Crystal record: CuSbTe (Pnma)

This crystal was built from CuSbSe (Pnma; itself a constructed crystal) by replacing Se by Te.

Method
Our DFT code relaxed the cell in r2SCAN, with our DFT code's soft PAW datasets, plane waves to 500 eV, Gaussian smearing of 0.02 eV. A copy was also relaxed with PBEsol (our DFT code).

Computing times, on virtual CPUs of a shared AMD EPYC server
Method | k-points | One run
r2SCAN (our DFT code) | 2×6×4 | 75 s on 1 CPU
PBEsol (our DFT code) | 2×6×4 | 48 s on 1 CPU
r2SCAN+SOC (our DFT code) | 2×6×4 | 53 s on 4 CPUs
HSE06 (our DFT code) | 2×5×3 | 85 s on 2 CPUs
HISS (our DFT code) | 2×5×3 | 2.2 min on 2 CPUs
One run is the wall time to compute the 12-atom cell from scratch, at fixed geometry with those k-points, plus any analysis of its bands, orbitals and charges, which differs between methods. Semilocal runs correct the energies, forces and stresses of HSE06 (our DFT code) and HISS (our DFT code) for a coarse k-mesh, and a single run's time leaves them out.

For the thermal conductivity, force constants were fitted to randomly displaced supercells, with k-meshes of their own, for the phonons' Boltzmann equation with three-phonon, four-phonon and isotope scattering. The crystal is perfect, ordered and at its 0 K volume, and conduction and scattering by electrons are left out. With r2SCAN or PBEsol, half of about 90 measured crystals came within a fifth and nine in ten within a factor of 2, not counting the softest and most anharmonic, for which no value is given. Where a gap was too narrow for Born charges, long-range dipole forces are left out, which in tests changed a value by up to about 10%. A learned potential lacks long-range dipole forces, and is typically 10 to 25% from DFT.

Properties
Property | Method and value
Formation energy (eV/atom) | r2SCAN gives −0.076, PBEsol gives 0.005
Volume per atom (Å³) | r2SCAN gives 28.45, PBEsol gives 27.70
Mean lattice thermal conductivity at 300 K (W/(m K)) | r2SCAN gives 8.13, PBEsol gives 6.92
Bulk modulus (GPa) | PBEsol gives 53

It has no band gap in r2SCAN. Local-orbital BLYP in the program SIESTA disagrees on the volume per atom, giving 31.61 Å³. The machine-learned potential PET-OMAD-S disagrees on the mean lattice thermal conductivity at 300 K, giving 4.88 W/(m K). MS1 in the program VASP has no result, as its relaxation didn't settle in 14 steps.

Stability
At 0 K, r2SCAN finds no imaginary vibration at the zone centre.

Structure
data_CuSbTe
_symmetry_space_group_name_H-M 'Pnma'
_symmetry_Int_Tables_number 62
_cell_length_a 12.937
_cell_length_b 4.335
_cell_length_c 6.087
_cell_angle_alpha 90
_cell_angle_beta 90
_cell_angle_gamma 90
loop_
_atom_site_label
_atom_site_fract_x
_atom_site_fract_y
_atom_site_fract_z
Cu1 0.1763 0.25 0.0896
Te1 0.3269 0.25 0.3653
Sb1 0.0212 0.25 0.3493